Relaxed structures from a DFT study of P on Ir's site at the 1/2⟨110⟩ 60° dislocation in Ir (Fm-3m)

They can include metastable forms and reference structures, such as a clean host or a free molecule. Learned potentials proposed many of the starting structures, and made any amorphous part.

The defect in the dipole's cell (Ir629P), relaxed in PBEsol with the first 423 atoms held:
630
Lattice="41.2196 0 -0.6772 1.2199 26.5685 0.7014 0 0 8.1259" pbc="T T T"
Ir 24.336 1.26 -0.314
Ir 35.643 3.057 -0.193
Ir 30.854 3.17 -0.224
Ir 26.027 3.374 -0.24
Ir 32.51 5.323 -0.163
Ir 27.737 5.492 -0.171
Ir 22.82 5.698 -0.175
Ir 40.429 3.069 -0.131
Ir 37.247 5.254 -0.142
Ir 34.148 7.5 -0.118
Ir 38.822 7.468 -0.115
Ir 29.502 7.641 -0.119
Ir 24.94 7.872 -0.109
Ir 20.484 8.04 -0.073
Ir 26.536 10.019 -0.053
Ir 16.011 7.983 0.024
Ir 21.998 10.23 -0.01
Ir 23.564 12.403 0.025
Ir 17.475 10.246 0.074
Ir 19.005 12.484 0.07
Ir 15.953 14.682 0.139
Ir 20.551 14.695 0.09
Ir 22.118 16.889 0.12
Ir 12.946 10.178 0.213
Ir 14.444 12.432 0.158
Ir 11.351 14.57 0.23
Ir 23.715 19.074 0.159
Ir 11.497 7.925 0.259
Ir 9.859 12.287 0.304
Ir 23.893 25.694 0.313
Ir 8.376 9.992 0.387
Ir 5.27 12.09 0.448
Ir 6.76 14.384 0.36
Ir 2.274 7.549 0.544
Ir 6.922 7.704 0.468
Ir 3.773 9.811 0.503
Ir 2.463 0.949 0.604
Ir 3.997 3.19 0.607
Ir 0.762 5.301 0.563
Ir 5.506 5.436 0.586
Ir 7.292 1.122 0.678
Ir 8.803 3.365 0.669
Ir 10.305 5.602 0.677
Ir 12.145 1.304 0.775
Ir 17.028 1.386 0.948
Ir 13.699 3.519 0.879
Ir 21.9 1.357 1.022
Ir 18.641 3.585 1.041
Ir 26.766 1.15 1.052
Ir 28.447 3.265 1.122
Ir 23.597 3.489 1.104
Ir 15.245 5.711 1.092
Ir 38.034 3.048 1.187
Ir 34.88 5.274 1.2
Ir 39.614 5.263 1.228
Ir 30.131 5.398 1.186
Ir 25.317 5.599 1.183
Ir 20.22 5.746 1.175
Ir 36.484 7.469 1.239
Ir 41.159 7.496 1.235
Ir 31.819 7.558 1.235
Ir 27.206 7.746 1.238
Ir 18.258 8.008 1.315
Ir 22.705 7.995 1.259
Ir 28.818 9.905 1.289
Ir 24.265 10.141 1.319
Ir 19.733 10.259 1.379
Ir 25.842 12.299 1.363
Ir 21.284 12.469 1.398
Ir 22.851 14.649 1.43
Ir 5.482 23.209 1.39
Ir 6.988 25.452 1.382
Ir 13.752 7.978 1.495
Ir 15.216 10.219 1.49
Ir 16.726 12.467 1.462
Ir 13.652 14.636 1.533
Ir 18.251 14.704 1.465
Ir 24.428 16.827 1.468
Ir 15.171 16.891 1.512
Ir 19.802 16.921 1.481
Ir 12.038 19.034 1.535
Ir 16.707 19.131 1.51
Ir 21.382 19.122 1.511
Ir 8.789 21.141 1.481
Ir 13.537 21.285 1.504
Ir 18.272 21.353 1.531
Ir 10.291 23.387 1.456
Ir 15.081 23.522 1.514
Ir 11.82 25.629 1.454
Ir 12.154 12.372 1.579
Ir 9.054 14.484 1.645
Ir 10.546 16.768 1.584
Ir 7.398 18.868 1.626
Ir 23.007 21.306 1.554
Ir 24.653 23.467 1.613
Ir 19.867 23.557 1.579
Ir 16.652 25.742 1.564
Ir 21.483 25.749 1.647
Ir 9.222 7.81 1.74
Ir 10.664 10.097 1.656
Ir 7.565 12.187 1.735
Ir 5.95 16.577 1.71
Ir 26.309 25.604 1.682
Ir 6.079 9.893 1.807
Ir 4.466 14.286 1.794
Ir 0.049 0.886 1.904
Ir 1.602 3.119 1.934
Ir 3.131 5.362 1.928
Ir 4.603 7.618 1.871
Ir 1.461 9.747 1.895
Ir 2.972 12.011 1.86
Ir 4.875 1.031 1.997
Ir 6.399 3.274 1.99
Ir 7.892 5.521 1.958
Ir 9.719 1.218 2.072
Ir 11.224 3.461 2.081
Ir 14.583 1.353 2.225
Ir 19.468 1.397 2.347
Ir 16.165 3.555 2.34
Ir 12.782 5.647 2.277
Ir 24.336 1.26 2.395
Ir 21.138 3.581 2.435
Ir 35.643 3.057 2.515
Ir 30.854 3.17 2.485
Ir 26.027 3.374 2.469
Ir 32.51 5.323 2.546
Ir 27.737 5.492 2.538
Ir 17.706 5.741 2.507
Ir 22.82 5.698 2.534
Ir 40.429 3.069 2.577
Ir 37.247 5.254 2.567
Ir 34.148 7.5 2.59
Ir 38.822 7.468 2.594
Ir 29.502 7.641 2.589
Ir 24.94 7.872 2.6
Ir 20.484 8.04 2.636
Ir 16.011 7.983 2.732
Ir 26.536 10.019 2.656
Ir 21.998 10.23 2.698
Ir 23.564 12.403 2.733
Ir 4.559 25.355 2.693
Ir 17.475 10.246 2.783
Ir 19.005 12.484 2.778
Ir 15.953 14.682 2.848
Ir 20.551 14.695 2.799
Ir 17.486 16.921 2.847
Ir 22.118 16.889 2.828
Ir 6.395 21.055 2.807
Ir 11.166 21.22 2.848
Ir 7.888 23.301 2.78
Ir 12.688 23.464 2.837
Ir 9.407 25.544 2.772
Ir 12.946 10.178 2.922
Ir 14.444 12.432 2.867
Ir 11.351 14.57 2.938
Ir 12.857 16.839 2.896
Ir 9.711 18.96 2.923
Ir 14.371 19.093 2.871
Ir 19.045 19.142 2.863
Ir 23.715 19.074 2.867
Ir 15.905 21.333 2.87
Ir 20.639 21.343 2.898
Ir 17.475 23.554 2.904
Ir 14.233 25.7 2.857
Ir 11.497 7.925 2.968
Ir 9.859 12.287 3.013
Ir 8.244 16.68 2.993
Ir 22.258 23.529 2.953
Ir 23.893 25.694 3.022
Ir 19.07 25.762 2.969
Ir 8.376 9.992 3.096
Ir 6.76 14.384 3.069
Ir 5.106 18.754 3.079
Ir 6.922 7.704 3.177
Ir 3.773 9.811 3.212
Ir 5.27 12.09 3.156
Ir 2.463 0.949 3.312
Ir 3.997 3.19 3.316
Ir 0.762 5.301 3.272
Ir 5.506 5.436 3.295
Ir 2.274 7.549 3.253
Ir 7.292 1.122 3.386
Ir 8.803 3.365 3.377
Ir 10.305 5.602 3.386
Ir 12.145 1.304 3.484
Ir 13.699 3.519 3.587
Ir 17.028 1.386 3.657
Ir 21.9 1.357 3.731
Ir 18.641 3.585 3.749
Ir 26.766 1.15 3.761
Ir 28.447 3.265 3.831
Ir 23.597 3.489 3.813
Ir 15.245 5.711 3.801
Ir 38.034 3.048 3.895
Ir 34.88 5.274 3.908
Ir 39.614 5.263 3.937
Ir 30.131 5.398 3.894
Ir 25.317 5.599 3.892
Ir 20.22 5.746 3.883
Ir 36.484 7.469 3.947
Ir 41.159 7.496 3.944
Ir 31.819 7.558 3.943
Ir 27.206 7.746 3.947
Ir 18.258 8.008 4.023
Ir 22.705 7.995 3.968
Ir 28.818 9.905 3.998
Ir 24.265 10.141 4.028
Ir 19.733 10.259 4.088
Ir 25.842 12.299 4.071
Ir 21.284 12.469 4.106
Ir 22.851 14.649 4.139
Ir 5.482 23.209 4.098
Ir 6.988 25.452 4.091
Ir 13.752 7.978 4.203
Ir 15.216 10.219 4.199
Ir 16.726 12.467 4.17
Ir 13.652 14.636 4.241
Ir 18.251 14.704 4.174
Ir 24.428 16.827 4.177
Ir 15.171 16.891 4.221
Ir 19.802 16.921 4.19
Ir 12.038 19.034 4.244
Ir 16.707 19.132 4.218
Ir 21.382 19.122 4.219
Ir 8.789 21.141 4.19
Ir 13.537 21.285 4.213
Ir 18.272 21.353 4.239
Ir 10.291 23.387 4.164
Ir 15.081 23.522 4.222
Ir 11.82 25.629 4.163
Ir 12.154 12.372 4.288
Ir 10.546 16.768 4.292
Ir 7.398 18.868 4.335
Ir 23.007 21.306 4.263
Ir 24.653 23.467 4.322
Ir 19.867 23.557 4.287
Ir 16.652 25.742 4.273
Ir 9.222 7.81 4.449
Ir 10.664 10.097 4.365
Ir 7.565 12.187 4.444
Ir 9.054 14.484 4.353
Ir 5.95 16.577 4.419
Ir 26.309 25.604 4.39
Ir 21.483 25.749 4.355
Ir 6.079 9.893 4.516
Ir 4.466 14.286 4.503
Ir 0.049 0.886 4.613
Ir 1.602 3.119 4.642
Ir 3.131 5.362 4.637
Ir 4.603 7.618 4.579
Ir 1.461 9.747 4.604
Ir 2.972 12.011 4.569
Ir 4.875 1.031 4.705
Ir 6.399 3.274 4.699
Ir 7.892 5.521 4.667
Ir 9.719 1.218 4.78
Ir 11.224 3.461 4.79
Ir 14.583 1.353 4.933
Ir 16.165 3.555 5.048
Ir 12.782 5.647 4.985
Ir 24.336 1.26 5.103
Ir 19.468 1.397 5.056
Ir 21.138 3.581 5.144
Ir 35.643 3.057 5.224
Ir 30.854 3.17 5.194
Ir 26.027 3.374 5.178
Ir 27.737 5.492 5.246
Ir 17.706 5.741 5.216
Ir 22.82 5.698 5.243
Ir 40.429 3.069 5.286
Ir 32.51 5.323 5.254
Ir 37.247 5.254 5.275
Ir 34.148 7.5 5.299
Ir 38.822 7.468 5.302
Ir 29.502 7.641 5.298
Ir 24.94 7.872 5.308
Ir 20.484 8.04 5.344
Ir 16.011 7.983 5.441
Ir 26.536 10.019 5.365
Ir 21.998 10.23 5.407
Ir 23.564 12.403 5.442
Ir 4.559 25.355 5.402
Ir 17.475 10.246 5.492
Ir 19.005 12.484 5.487
Ir 20.551 14.695 5.508
Ir 22.118 16.889 5.537
Ir 6.395 21.055 5.516
Ir 7.888 23.301 5.489
Ir 12.688 23.464 5.546
Ir 9.407 25.544 5.481
Ir 12.946 10.178 5.63
Ir 14.444 12.432 5.576
Ir 11.351 14.57 5.647
Ir 15.953 14.682 5.556
Ir 12.857 16.839 5.605
Ir 17.486 16.921 5.556
Ir 9.711 18.96 5.631
Ir 14.371 19.093 5.58
Ir 19.045 19.142 5.572
Ir 23.715 19.074 5.576
Ir 11.166 21.22 5.557
Ir 15.905 21.333 5.579
Ir 20.639 21.343 5.607
Ir 17.475 23.554 5.613
Ir 14.233 25.7 5.565
Ir 11.497 7.925 5.676
Ir 9.859 12.287 5.722
Ir 8.244 16.68 5.702
Ir 22.258 23.529 5.662
Ir 23.893 25.694 5.73
Ir 19.07 25.762 5.678
Ir 8.376 9.992 5.804
Ir 6.76 14.384 5.778
Ir 5.106 18.754 5.788
Ir 6.922 7.704 5.885
Ir 3.773 9.811 5.921
Ir 5.27 12.09 5.865
Ir 2.463 0.949 6.021
Ir 3.997 3.19 6.024
Ir 0.762 5.301 5.981
Ir 5.506 5.436 6.003
Ir 2.274 7.549 5.961
Ir 7.292 1.122 6.095
Ir 8.803 3.365 6.086
Ir 10.305 5.602 6.094
Ir 12.145 1.304 6.192
Ir 13.699 3.519 6.296
Ir 17.028 1.386 6.366
Ir 21.9 1.357 6.439
Ir 26.766 1.15 6.47
Ir 28.447 3.265 6.539
Ir 23.597 3.489 6.521
Ir 18.641 3.585 6.458
Ir 15.245 5.711 6.509
Ir 38.034 3.048 6.604
Ir 34.88 5.274 6.617
Ir 39.614 5.263 6.645
Ir 30.131 5.398 6.603
Ir 25.317 5.599 6.6
Ir 20.22 5.746 6.592
Ir 36.484 7.469 6.656
Ir 41.159 7.496 6.652
Ir 31.819 7.558 6.652
Ir 27.206 7.746 6.655
Ir 18.258 8.008 6.732
Ir 22.705 7.995 6.677
Ir 28.818 9.905 6.707
Ir 24.265 10.141 6.737
Ir 19.733 10.259 6.796
Ir 25.842 12.299 6.78
Ir 21.284 12.469 6.815
Ir 22.851 14.649 6.848
Ir 5.482 23.209 6.807
Ir 6.988 25.452 6.799
Ir 13.752 7.978 6.912
Ir 15.216 10.219 6.908
Ir 16.726 12.467 6.879
Ir 18.251 14.704 6.882
Ir 24.428 16.827 6.886
Ir 15.171 16.891 6.929
Ir 19.802 16.921 6.899
Ir 16.707 19.132 6.927
Ir 21.382 19.122 6.928
Ir 8.789 21.141 6.899
Ir 13.537 21.285 6.922
Ir 18.272 21.353 6.948
Ir 10.291 23.387 6.873
Ir 15.081 23.522 6.931
Ir 11.82 25.629 6.871
Ir 12.154 12.372 6.997
Ir 13.652 14.636 6.95
Ir 10.546 16.768 7.001
Ir 7.398 18.868 7.043
Ir 12.038 19.034 6.952
Ir 23.007 21.306 6.971
Ir 24.653 23.467 7.03
Ir 19.867 23.557 6.996
Ir 16.652 25.742 6.982
Ir 10.664 10.097 7.074
Ir 9.054 14.484 7.062
Ir 5.95 16.577 7.128
Ir 26.309 25.604 7.099
Ir 21.483 25.749 7.064
Ir 9.222 7.81 7.158
Ir 6.079 9.893 7.224
Ir 7.565 12.187 7.153
Ir 4.466 14.286 7.211
Ir 0.049 0.886 7.322
Ir 3.131 5.362 7.346
Ir 4.603 7.618 7.288
Ir 1.461 9.747 7.313
Ir 2.972 12.011 7.277
Ir 4.875 1.031 7.414
Ir 1.602 3.119 7.351
Ir 6.399 3.274 7.407
Ir 7.892 5.521 7.376
Ir 9.719 1.218 7.489
Ir 11.224 3.461 7.498
Ir 14.583 1.353 7.642
Ir 12.782 5.647 7.694
Ir 19.468 1.397 7.765
Ir 16.165 3.555 7.757
Ir 21.138 3.581 7.852
Ir 17.706 5.741 7.925
Ir 4.559 25.355 8.11
Ir 6.395 21.055 8.225
Ir 7.888 23.301 8.198
Ir 9.407 25.544 8.19
Ir 12.857 16.839 8.313
Ir 17.486 16.921 8.265
Ir 9.711 18.96 8.34
Ir 14.371 19.093 8.289
Ir 19.045 19.142 8.28
Ir 11.166 21.22 8.266
Ir 15.905 21.333 8.287
Ir 20.639 21.343 8.316
Ir 12.688 23.464 8.254
Ir 17.475 23.554 8.321
Ir 14.233 25.7 8.274
Ir 8.244 16.68 8.411
Ir 22.258 23.529 8.371
Ir 19.07 25.762 8.387
Ir 5.106 18.754 8.497
Ir 34.02 0.871 -0.256
Ir 29.191 1.041 -0.29
Ir 38.846 0.852 -0.189
Ir 35.735 9.689 -0.087
Ir 40.366 9.703 -0.113
Ir 31.111 9.807 -0.073
Ir 37.293 11.893 -0.067
Ir 38.82 14.132 -0.059
Ir 40.33 16.379 -0.084
Ir 41.792 18.626 -0.057
Ir 32.691 11.972 -0.037
Ir 28.121 12.188 -0.006
Ir 34.265 14.141 -0.004
Ir 29.713 14.359 0.035
Ir 35.818 16.325 0.007
Ir 25.147 14.572 0.064
Ir 31.31 16.528 0.085
Ir 26.734 16.743 0.109
Ir 37.207 18.604 0.109
Ir 33.036 18.671 0.19
Ir 28.356 18.904 0.163
Ir 35.218 20.772 0.24
Ir 30.167 21.049 0.215
Ir 25.384 21.239 0.207
Ir 40.241 20.881 0.274
Ir 36.811 23.003 0.348
Ir 31.906 23.163 0.292
Ir 27.055 23.379 0.271
Ir 28.732 25.498 0.34
Ir 3.658 16.48 0.442
Ir 38.459 25.208 0.432
Ir 33.597 25.276 0.38
Ir 0.67 11.954 0.549
Ir 2.17 14.213 0.512
Ir 41.784 23.074 0.472
Ir 36.429 0.846 1.123
Ir 31.609 0.942 1.081
Ir 33.251 3.097 1.145
Ir 41.102 14.162 1.249
Ir 33.419 9.733 1.274
Ir 38.052 9.677 1.257
Ir 34.989 11.916 1.305
Ir 39.591 11.912 1.26
Ir 30.404 12.082 1.333
Ir 36.543 14.108 1.324
Ir 38.055 16.362 1.319
Ir 3.972 20.984 1.348
Ir 2.134 25.278 1.274
Ir 31.985 14.229 1.371
Ir 27.433 14.469 1.405
Ir 33.572 16.355 1.401
Ir 29.029 16.638 1.45
Ir 39.511 18.621 1.389
Ir 30.667 18.791 1.506
Ir 26.044 19 1.514
Ir 32.548 20.938 1.578
Ir 37.803 20.873 1.596
Ir 27.768 21.152 1.568
Ir 29.468 23.277 1.634
P 35.036 18.988 1.717
Ir 34.344 23.041 1.682
Ir 31.158 25.387 1.709
Ir 39.337 23.051 1.751
Ir 36.029 25.217 1.754
Ir 1.378 16.412 1.881
Ir 2.83 18.654 1.852
Ir 40.917 25.245 1.852
Ir 29.19 1.042 2.418
Ir 1.48 20.937 2.437
Ir 34.019 0.872 2.453
Ir 38.853 0.858 2.521
Ir 35.735 9.689 2.621
Ir 40.367 9.702 2.596
Ir 31.111 9.807 2.634
Ir 37.294 11.889 2.637
Ir 38.82 14.134 2.644
Ir 40.325 16.381 2.623
Ir 41.788 18.626 2.643
Ir 32.689 11.97 2.675
Ir 28.12 12.185 2.701
Ir 34.263 14.139 2.705
Ir 29.712 14.356 2.743
Ir 35.803 16.321 2.704
Ir 37.198 18.566 2.72
Ir 3.049 23.115 2.67
Ir 25.147 14.572 2.773
Ir 31.299 16.511 2.787
Ir 26.734 16.742 2.816
Ir 32.946 18.633 2.824
Ir 28.359 18.903 2.862
Ir 30.17 21.049 2.927
Ir 25.381 21.239 2.917
Ir 35.285 20.922 3.028
Ir 40.243 20.885 2.986
Ir 31.901 23.158 2.999
Ir 27.055 23.378 2.981
Ir 28.732 25.498 3.05
Ir 36.878 23.035 3.053
Ir 38.478 25.225 3.142
Ir 33.595 25.277 3.083
Ir 2.17 14.213 3.222
Ir 3.66 16.479 3.152
Ir 41.787 23.075 3.185
Ir 0.67 11.954 3.259
Ir 36.432 0.847 3.832
Ir 31.611 0.937 3.791
Ir 33.251 3.096 3.854
Ir 33.419 9.733 3.983
Ir 38.052 9.682 3.968
Ir 34.99 11.91 4.013
Ir 39.59 11.915 3.969
Ir 30.399 12.071 4.043
Ir 36.545 14.112 4.027
Ir 41.101 14.163 3.955
Ir 38.066 16.359 4.029
Ir 2.133 25.279 3.983
Ir 31.985 14.234 4.079
Ir 27.433 14.469 4.113
Ir 33.564 16.384 4.112
Ir 39.514 18.616 4.066
Ir 3.97 20.983 4.057
Ir 29.022 16.634 4.159
Ir 35.086 18.554 4.248
Ir 30.646 18.786 4.205
Ir 26.055 19.001 4.225
Ir 32.628 20.941 4.289
Ir 37.792 20.858 4.301
Ir 27.77 21.149 4.277
Ir 29.466 23.275 4.343
Ir 34.328 23.07 4.4
Ir 31.155 25.389 4.418
Ir 39.322 23.048 4.46
Ir 36.032 25.218 4.462
Ir 1.377 16.413 4.588
Ir 2.826 18.654 4.561
Ir 40.911 25.242 4.561
Ir 29.188 1.042 5.128
Ir 1.474 20.933 5.145
Ir 34.02 0.873 5.162
Ir 38.849 0.855 5.23
Ir 35.736 9.687 5.33
Ir 40.367 9.703 5.304
Ir 31.112 9.807 5.344
Ir 37.288 11.912 5.346
Ir 40.328 16.38 5.328
Ir 32.69 11.976 5.383
Ir 28.117 12.183 5.41
Ir 34.265 14.142 5.414
Ir 38.823 14.136 5.353
Ir 35.832 16.322 5.432
Ir 41.762 18.63 5.365
Ir 3.043 23.113 5.378
Ir 29.712 14.354 5.453
Ir 25.148 14.572 5.481
Ir 31.293 16.515 5.501
Ir 26.734 16.744 5.525
Ir 37.314 18.568 5.493
Ir 32.866 18.645 5.56
Ir 28.381 18.903 5.583
Ir 30.176 21.048 5.631
Ir 25.378 21.239 5.625
Ir 35.194 20.871 5.68
Ir 40.225 20.883 5.694
Ir 31.897 23.162 5.708
Ir 27.054 23.378 5.689
Ir 36.827 23.012 5.768
Ir 33.599 25.274 5.799
Ir 28.731 25.497 5.757
Ir 2.17 14.213 5.93
Ir 3.658 16.479 5.86
Ir 41.784 23.071 5.893
Ir 38.463 25.214 5.853
Ir 0.67 11.954 5.968
Ir 36.43 0.845 6.541
Ir 31.61 0.942 6.498
Ir 33.251 3.097 6.563
Ir 33.42 9.732 6.692
Ir 38.051 9.681 6.673
Ir 34.991 11.91 6.722
Ir 39.59 11.914 6.676
Ir 30.399 12.07 6.749
Ir 36.547 14.1 6.738
Ir 41.1 14.163 6.666
Ir 38.078 16.35 6.744
Ir 2.131 25.277 6.692
Ir 31.984 14.232 6.79
Ir 27.433 14.47 6.823
Ir 33.562 16.383 6.827
Ir 35.104 18.492 6.803
Ir 39.516 18.628 6.834
Ir 3.975 20.984 6.766
Ir 29.023 16.636 6.871
Ir 26.05 19 6.929
Ir 30.669 18.796 6.953
Ir 32.591 20.932 6.981
Ir 37.776 20.857 7.001
Ir 27.773 21.151 6.984
Ir 34.341 23.035 7.11
Ir 29.471 23.276 7.052
Ir 31.159 25.388 7.123
Ir 39.319 23.042 7.167
Ir 36.029 25.213 7.172
Ir 1.376 16.413 7.296
Ir 2.824 18.656 7.263
Ir 40.908 25.241 7.269
Ir 1.489 20.938 7.855
Ir 3.051 23.116 8.087
